Relaxed structures from a DFT study of gaseous Ga(NMe2); name: (dimethylamido)gallium

They can include metastable forms and fragments. An ion may have rearranged or come apart. Learned potentials proposed many of the starting structures.

The neutral form of Ga(NMe2) (2 C, 1 Ga, 6 H and 1 N atoms, singlet), relaxed in ωB97X-D3(BJ):
10
pbc="F F F"
Ga 0.363 -2.266 0.846
C -1.193 -0.063 -0.281
N 0.086 -0.535 0.2
C 1.129 0.463 0.132
H -1.145 0.251 -1.335
H -1.946 -0.856 -0.208
H -1.56 0.795 0.301
H 2.075 0.054 0.505
H 0.89 1.349 0.738
H 1.302 0.807 -0.899

The cation of Ga(NMe2) (2 C, 1 Ga, 6 H and 1 N atoms, charge +1, doublet), relaxed in ωB97X-D3(BJ):
10
pbc="F F F"
Ga 0.417 -2.502 0.931
C -1.208 -0.048 -0.284
N 0.08 -0.483 0.181
C 1.134 0.493 0.119
H -1.137 0.283 -1.328
H -1.945 -0.848 -0.207
H -1.544 0.816 0.303
H 2.072 0.083 0.495
H 0.859 1.378 0.708
H 1.271 0.828 -0.917
